Relaxed structures from a DFT study of CH2CH adsorbed on Si-terminated PtSi(011) (axes b < a < c)

They can include metastable forms and reference structures, such as a clean host or a free molecule. Learned potentials proposed many of the starting structures, and made any amorphous part.

A slab (C2H3Pt48Si48), relaxed in rev-vdW-DF2 with the first 48 atoms held:
101
Lattice="13.2958 0 0 -5.9615 11.8844 0 0 0 25" pbc="T T F"
Si 6.135 1.099 6
Si 12.101 1.52 6
Si 1.321 4.07 6
Si 7.286 4.491 6
Si -3.494 7.041 6
Si 2.472 7.462 6
Si 4.988 10.012 6
Si -2.342 10.433 6
Pt 3.877 0.831 6.859
Pt 8.06 2.352 6.859
Pt -0.938 3.802 6.859
Pt 3.245 5.323 6.859
Pt 7.544 6.773 6.859
Pt -1.569 8.294 6.859
Pt 2.729 9.744 6.859
Pt 6.912 11.265 6.859
Pt 10.164 0.376 7.21
Pt 1.167 1.826 7.21
Pt 5.35 3.347 7.21
Pt 9.648 4.797 7.21
Pt 0.535 6.318 7.21
Pt 4.834 7.768 7.21
Pt -4.279 9.289 7.21
Pt 0.019 10.739 7.21
Si 7.906 0.108 8.069
Si 10.422 2.658 8.069
Si 3.091 3.079 8.069
Si 5.607 5.629 8.069
Si -1.723 6.051 8.069
Si 0.793 8.601 8.069
Si 6.758 9.022 8.069
Si -4.021 11.572 8.069
Si 4.608 0.151 9.099
Si 7.124 2.701 9.099
Si -0.206 3.122 9.099
Si 2.31 5.672 9.099
Si 8.275 6.093 9.099
Si -2.505 8.643 9.099
Si 3.461 9.065 9.099
Si 5.977 11.615 9.099
Pt 0.567 0.984 9.958
Pt 4.866 2.433 9.958
Pt 9.049 3.955 9.958
Pt 0.051 5.405 9.958
Pt 4.234 6.926 9.958
Pt 8.533 8.376 9.958
Pt -0.58 9.897 9.958
Pt 3.719 11.347 9.958
Pt 6.953 0.473 10.264
Pt 11.175 1.966 10.263
Pt 2.141 3.442 10.26
Pt 6.364 4.939 10.263
Pt -2.687 6.42 10.268
Pt 1.548 7.912 10.267
Pt 5.808 9.384 10.268
Pt -3.267 10.881 10.264
Si 2.846 1.3 11.118
Si 8.943 1.64 11.122
Si -1.977 4.273 11.095
Si 4.133 4.609 11.121
Si 6.516 7.239 11.12
Si -0.693 7.594 11.11
Si 1.699 10.216 11.123
Si 7.8 10.549 11.118
Si -0.426 1.209 12.28
Si 5.538 1.647 12.291
Si 8.065 4.188 12.296
Si 0.727 4.606 12.292
Si 3.236 7.163 12.284
Si 9.223 7.57 12.286
Si -1.571 10.144 12.287
Si 4.39 10.546 12.29
Pt 10.543 0.967 13.036
Pt 1.546 2.424 13.048
Pt 5.732 3.957 13.045
Pt 0.897 6.913 13.036
Pt 5.224 8.36 13.045
Pt -3.897 9.883 13.04
Pt 10.046 5.384 13.101
Pt 0.406 11.348 13.05
Pt 3.578 0.425 13.195
Pt 7.843 1.896 13.207
Pt -1.242 3.389 13.16
Pt 3.027 4.871 13.204
Pt 7.269 6.366 13.197
Pt -1.781 7.859 13.21
Pt 2.431 9.328 13.197
Pt 6.697 10.804 13.201
Si 9.786 3.129 14.149
Si -0.993 5.703 14.127
Si 1.302 0.16 14.159
Si 3.818 2.716 14.165
Si 4.978 6.111 14.155
Si 7.497 8.654 14.166
Si 0.151 9.088 14.153
Si 2.674 11.623 14.17
C -0.719 5.402 15.942
H 1.307 6.042 16.084
H -1.578 4.989 16.487
C 0.425 5.646 16.595
H 0.524 5.457 17.668

A slab (C2H3Pt48Si48), relaxed in rev-vdW-DF2 with the first 48 atoms held:
101
Lattice="13.2958 0 0 -5.9615 11.8844 0 0 0 25" pbc="T T F"
Si 6.135 1.099 6
Si 12.101 1.52 6
Si 1.321 4.07 6
Si 7.286 4.491 6
Si -3.494 7.041 6
Si 2.472 7.462 6
Si 4.988 10.012 6
Si -2.342 10.433 6
Pt 3.877 0.831 6.859
Pt 8.06 2.352 6.859
Pt -0.938 3.802 6.859
Pt 3.245 5.323 6.859
Pt 7.544 6.773 6.859
Pt -1.569 8.294 6.859
Pt 2.729 9.744 6.859
Pt 6.912 11.265 6.859
Pt 10.164 0.376 7.21
Pt 1.167 1.826 7.21
Pt 5.35 3.347 7.21
Pt 9.648 4.797 7.21
Pt 0.535 6.318 7.21
Pt 4.834 7.768 7.21
Pt -4.279 9.289 7.21
Pt 0.019 10.739 7.21
Si 7.906 0.108 8.069
Si 10.422 2.658 8.069
Si 3.091 3.079 8.069
Si 5.607 5.629 8.069
Si -1.723 6.051 8.069
Si 0.793 8.601 8.069
Si 6.758 9.022 8.069
Si -4.021 11.572 8.069
Si 4.608 0.151 9.099
Si 7.124 2.701 9.099
Si -0.206 3.122 9.099
Si 2.31 5.672 9.099
Si 8.275 6.093 9.099
Si -2.505 8.643 9.099
Si 3.461 9.065 9.099
Si 5.977 11.615 9.099
Pt 0.567 0.984 9.958
Pt 4.866 2.433 9.958
Pt 9.049 3.955 9.958
Pt 0.051 5.405 9.958
Pt 4.234 6.926 9.958
Pt 8.533 8.376 9.958
Pt -0.58 9.897 9.958
Pt 3.719 11.347 9.958
Pt 6.95 0.471 10.263
Pt 11.184 1.962 10.268
Pt 2.136 3.444 10.264
Pt 6.358 4.942 10.26
Pt -2.677 6.417 10.268
Pt 1.546 7.913 10.264
Pt 5.803 9.389 10.263
Pt -3.271 10.885 10.268
Si 2.839 1.303 11.118
Si 8.946 1.634 11.095
Si -1.956 4.271 11.109
Si 4.127 4.612 11.118
Si 6.508 7.246 11.121
Si -0.685 7.584 11.123
Si 1.697 10.214 11.122
Si 7.79 10.556 11.12
Si -0.462 1.238 12.286
Si 5.512 1.647 12.28
Si 8.032 4.2 12.293
Si 0.716 4.63 12.287
Si 3.23 7.174 12.291
Si 9.193 7.59 12.284
Si -1.597 10.138 12.29
Si 4.368 10.571 12.296
Pt 1.526 2.433 13.04
Pt 5.715 3.954 13.049
Pt 10.018 5.386 13.037
Pt 0.906 6.936 13.05
Pt 5.208 8.383 13.045
Pt -3.925 9.903 13.044
Pt 0.378 11.343 13.035
Pt 10.51 0.994 13.099
Pt 3.561 0.431 13.2
Pt 7.827 1.895 13.16
Pt -1.231 3.417 13.209
Pt 3.017 4.874 13.195
Pt 7.238 6.375 13.204
Pt -1.807 7.841 13.197
Pt 2.419 9.345 13.207
Pt 6.672 10.837 13.196
Si 9.784 3.154 14.127
Si 2.65 11.635 14.149
Si 1.28 0.182 14.166
Si 3.8 2.72 14.159
Si -0.999 5.695 14.153
Si 4.957 6.116 14.165
Si 7.471 8.675 14.155
Si 0.135 9.087 14.17
C 9.398 3.259 15.943
H 9.09 5.36 16.097
H 9.403 2.303 16.484
C 9.12 4.391 16.603
H 8.909 4.393 17.676

A slab (C2H3Pt48Si48), relaxed in rev-vdW-DF2 with the first 48 atoms held:
101
Lattice="13.2958 0 0 -5.9615 11.8844 0 0 0 25" pbc="T T F"
Si 6.135 1.099 6
Si 12.101 1.52 6
Si 1.321 4.07 6
Si 7.286 4.491 6
Si -3.494 7.041 6
Si 2.472 7.462 6
Si 4.988 10.012 6
Si -2.342 10.433 6
Pt 3.877 0.831 6.859
Pt 8.06 2.352 6.859
Pt -0.938 3.802 6.859
Pt 3.245 5.323 6.859
Pt 7.544 6.773 6.859
Pt -1.569 8.294 6.859
Pt 2.729 9.744 6.859
Pt 6.912 11.265 6.859
Pt 10.164 0.376 7.21
Pt 1.167 1.826 7.21
Pt 5.35 3.347 7.21
Pt 9.648 4.797 7.21
Pt 0.535 6.318 7.21
Pt 4.834 7.768 7.21
Pt -4.279 9.289 7.21
Pt 0.019 10.739 7.21
Si 7.906 0.108 8.069
Si 10.422 2.658 8.069
Si 3.091 3.079 8.069
Si 5.607 5.629 8.069
Si -1.723 6.051 8.069
Si 0.793 8.601 8.069
Si 6.758 9.022 8.069
Si -4.021 11.572 8.069
Si 4.608 0.151 9.099
Si 7.124 2.701 9.099
Si -0.206 3.122 9.099
Si 2.31 5.672 9.099
Si 8.275 6.093 9.099
Si -2.505 8.643 9.099
Si 3.461 9.065 9.099
Si 5.977 11.615 9.099
Pt 0.567 0.984 9.958
Pt 4.866 2.433 9.958
Pt 9.049 3.955 9.958
Pt 0.051 5.405 9.958
Pt 4.234 6.926 9.958
Pt 8.533 8.376 9.958
Pt -0.58 9.897 9.958
Pt 3.719 11.347 9.958
Pt 1.567 7.92 10.235
Pt 6.945 0.463 10.29
Pt 11.174 1.968 10.263
Pt 2.131 3.437 10.257
Pt 6.363 4.94 10.264
Pt -2.676 6.401 10.257
Pt 5.801 9.384 10.267
Pt -3.273 10.886 10.256
Si 2.844 1.299 11.126
Si 8.943 1.635 11.13
Si -1.967 4.256 11.145
Si 4.133 4.599 11.112
Si 6.507 7.242 11.119
Si -0.702 7.618 11.067
Si 1.702 10.214 11.132
Si 7.784 10.563 11.111
Si -0.437 1.25 12.301
Si 5.543 1.598 12.301
Si 8.05 4.16 12.295
Si 0.735 4.59 12.301
Si 3.259 7.16 12.265
Si 9.157 7.566 12.273
Si -1.604 10.126 12.28
Si 4.381 10.573 12.286
Pt 0.919 6.923 12.881
Pt 10.551 1 13.049
Pt 5.73 3.924 13.032
Pt -3.953 9.903 13.003
Pt 1.551 2.421 13.064
Pt 10.012 5.356 13.09
Pt -1.896 7.84 13.136
Pt 5.204 8.375 13.054
Pt 3.576 0.416 13.209
Pt 7.82 1.845 13.212
Pt 3.043 4.858 13.194
Pt 7.237 6.349 13.194
Pt 2.457 9.357 13.222
Pt 6.671 10.826 13.195
Pt 0.353 11.25 13.161
Pt -1.215 3.448 13.28
Si -0.958 5.816 14.119
Si 7.467 8.657 14.149
Si 0.194 8.939 14.121
Si 1.289 0.158 14.165
Si 3.835 2.706 14.165
Si 9.762 3.126 14.157
Si 4.968 6.101 14.161
Si 2.698 11.625 14.189
C -1.035 8.156 15.269
C -0.805 6.736 15.805
H -1.743 8.772 15.834
H 0.157 6.58 16.315
H -1.622 6.445 16.483

A slab (C2H3Pt48Si48), relaxed in rev-vdW-DF2 with the first 48 atoms held:
101
Lattice="13.2958 0 0 -5.9615 11.8844 0 0 0 25" pbc="T T F"
Si 6.135 1.099 6
Si 12.101 1.52 6
Si 1.321 4.07 6
Si 7.286 4.491 6
Si -3.494 7.041 6
Si 2.472 7.462 6
Si 4.988 10.012 6
Si -2.342 10.433 6
Pt 3.877 0.831 6.859
Pt 8.06 2.352 6.859
Pt -0.938 3.802 6.859
Pt 3.245 5.323 6.859
Pt 7.544 6.773 6.859
Pt -1.569 8.294 6.859
Pt 2.729 9.744 6.859
Pt 6.912 11.265 6.859
Pt 10.164 0.376 7.21
Pt 1.167 1.826 7.21
Pt 5.35 3.347 7.21
Pt 9.648 4.797 7.21
Pt 0.535 6.318 7.21
Pt 4.834 7.768 7.21
Pt -4.279 9.289 7.21
Pt 0.019 10.739 7.21
Si 7.906 0.108 8.069
Si 10.422 2.658 8.069
Si 3.091 3.079 8.069
Si 5.607 5.629 8.069
Si -1.723 6.051 8.069
Si 0.793 8.601 8.069
Si 6.758 9.022 8.069
Si -4.021 11.572 8.069
Si 4.608 0.151 9.099
Si 7.124 2.701 9.099
Si -0.206 3.122 9.099
Si 2.31 5.672 9.099
Si 8.275 6.093 9.099
Si -2.505 8.643 9.099
Si 3.461 9.065 9.099
Si 5.977 11.615 9.099
Pt 0.567 0.984 9.958
Pt 4.866 2.433 9.958
Pt 9.049 3.955 9.958
Pt 0.051 5.405 9.958
Pt 4.234 6.926 9.958
Pt 8.533 8.376 9.958
Pt -0.58 9.897 9.958
Pt 3.719 11.347 9.958
Pt 6.95 0.472 10.262
Pt 11.185 1.963 10.27
Pt 2.136 3.444 10.264
Pt 6.357 4.942 10.261
Pt -2.677 6.418 10.264
Pt 1.546 7.913 10.264
Pt 5.803 9.388 10.264
Pt -3.271 10.885 10.267
Si 2.838 1.303 11.119
Si 8.947 1.634 11.095
Si -1.958 4.273 11.11
Si 4.127 4.612 11.119
Si 6.508 7.245 11.122
Si -0.686 7.585 11.122
Si 1.696 10.215 11.122
Si 7.791 10.556 11.121
Si -0.462 1.238 12.287
Si 5.51 1.649 12.28
Si 8.033 4.203 12.292
Si 0.716 4.629 12.286
Si 3.229 7.174 12.29
Si 9.192 7.592 12.285
Si -1.597 10.141 12.29
Si 4.369 10.571 12.295
Pt 1.524 2.434 13.041
Pt 10.02 5.392 13.034
Pt 5.207 8.382 13.044
Pt -3.925 9.905 13.046
Pt 0.379 11.347 13.035
Pt 10.51 0.991 13.102
Pt 5.717 3.955 13.053
Pt 0.905 6.935 13.051
Pt 3.559 0.432 13.201
Pt 7.825 1.898 13.159
Pt -1.233 3.418 13.21
Pt 3.017 4.874 13.196
Pt 7.238 6.376 13.207
Pt -1.806 7.843 13.196
Pt 2.417 9.344 13.205
Pt 6.671 10.837 13.198
Si 9.78 3.154 14.117
Si 2.649 11.632 14.148
Si 1.279 0.183 14.17
Si 3.799 2.721 14.161
Si -1.001 5.695 14.151
Si 4.955 6.117 14.165
Si 7.472 8.676 14.154
Si 0.135 9.089 14.17
C 9.396 3.333 15.929
H 8.606 4.037 16.216
H 10.846 1.931 16.615
C 10.054 2.641 16.87
H 9.827 2.757 17.933

A slab (C2H3Pt48Si48), relaxed in rev-vdW-DF2 with the first 48 atoms held:
101
Lattice="13.2958 0 0 -5.9615 11.8844 0 0 0 25" pbc="T T F"
Si 6.135 1.099 6
Si 12.101 1.52 6
Si 1.321 4.07 6
Si 7.286 4.491 6
Si -3.494 7.041 6
Si 2.472 7.462 6
Si 4.988 10.012 6
Si -2.342 10.433 6
Pt 3.877 0.831 6.859
Pt 8.06 2.352 6.859
Pt -0.938 3.802 6.859
Pt 3.245 5.323 6.859
Pt 7.544 6.773 6.859
Pt -1.569 8.294 6.859
Pt 2.729 9.744 6.859
Pt 6.912 11.265 6.859
Pt 10.164 0.376 7.21
Pt 1.167 1.826 7.21
Pt 5.35 3.347 7.21
Pt 9.648 4.797 7.21
Pt 0.535 6.318 7.21
Pt 4.834 7.768 7.21
Pt -4.279 9.289 7.21
Pt 0.019 10.739 7.21
Si 7.906 0.108 8.069
Si 10.422 2.658 8.069
Si 3.091 3.079 8.069
Si 5.607 5.629 8.069
Si -1.723 6.051 8.069
Si 0.793 8.601 8.069
Si 6.758 9.022 8.069
Si -4.021 11.572 8.069
Si 4.608 0.151 9.099
Si 7.124 2.701 9.099
Si -0.206 3.122 9.099
Si 2.31 5.672 9.099
Si 8.275 6.093 9.099
Si -2.505 8.643 9.099
Si 3.461 9.065 9.099
Si 5.977 11.615 9.099
Pt 0.567 0.984 9.958
Pt 4.866 2.433 9.958
Pt 9.049 3.955 9.958
Pt 0.051 5.405 9.958
Pt 4.234 6.926 9.958
Pt 8.533 8.376 9.958
Pt -0.58 9.897 9.958
Pt 3.719 11.347 9.958
Pt 6.942 0.479 10.269
Pt 11.177 1.97 10.263
Pt 2.141 3.442 10.268
Pt 6.362 4.939 10.264
Pt -2.675 6.415 10.265
Pt 1.547 7.911 10.266
Pt 5.808 9.384 10.261
Pt -3.265 10.882 10.264
Si 2.849 1.297 11.12
Si 8.939 1.65 11.111
Si -1.968 4.273 11.122
Si 4.133 4.607 11.118
Si 6.513 7.242 11.119
Si -0.686 7.583 11.121
Si 1.689 10.217 11.095
Si 7.799 10.551 11.12
Si -0.43 1.222 12.285
Si 5.556 1.625 12.287
Si 8.057 4.198 12.288
Si 0.725 4.605 12.289
Si 3.244 7.151 12.28
Si 9.205 7.587 12.291
Si -1.565 10.128 12.296
Si 4.394 10.55 12.294
Pt 10.531 0.977 13.029
Pt 1.557 2.418 13.046
Pt 5.734 3.937 13.04
Pt 0.918 6.911 13.034
Pt -3.897 9.897 13.043
Pt 10.033 5.402 13.052
Pt 5.211 8.367 13.052
Pt 0.413 11.321 13.098
Pt 3.6 0.423 13.197
Pt 7.849 1.908 13.212
Pt -1.233 3.39 13.198
Pt 3.032 4.861 13.2
Pt 7.244 6.365 13.196
Pt -1.786 7.834 13.205
Pt 2.426 9.332 13.165
Pt 6.695 10.812 13.203
Si 9.78 3.139 14.146
Si 2.674 11.634 14.132
Si 1.31 0.168 14.153
Si 3.83 2.711 14.166
Si -0.99 5.683 14.17
Si 4.97 6.1 14.163
Si 7.485 8.656 14.164
Si 0.155 9.067 14.154
C 3.057 11.505 15.948
H 3.14 9.384 16.141
H 9.123 0.579 16.472
C 3.219 10.361 16.627
H 3.444 10.356 17.696
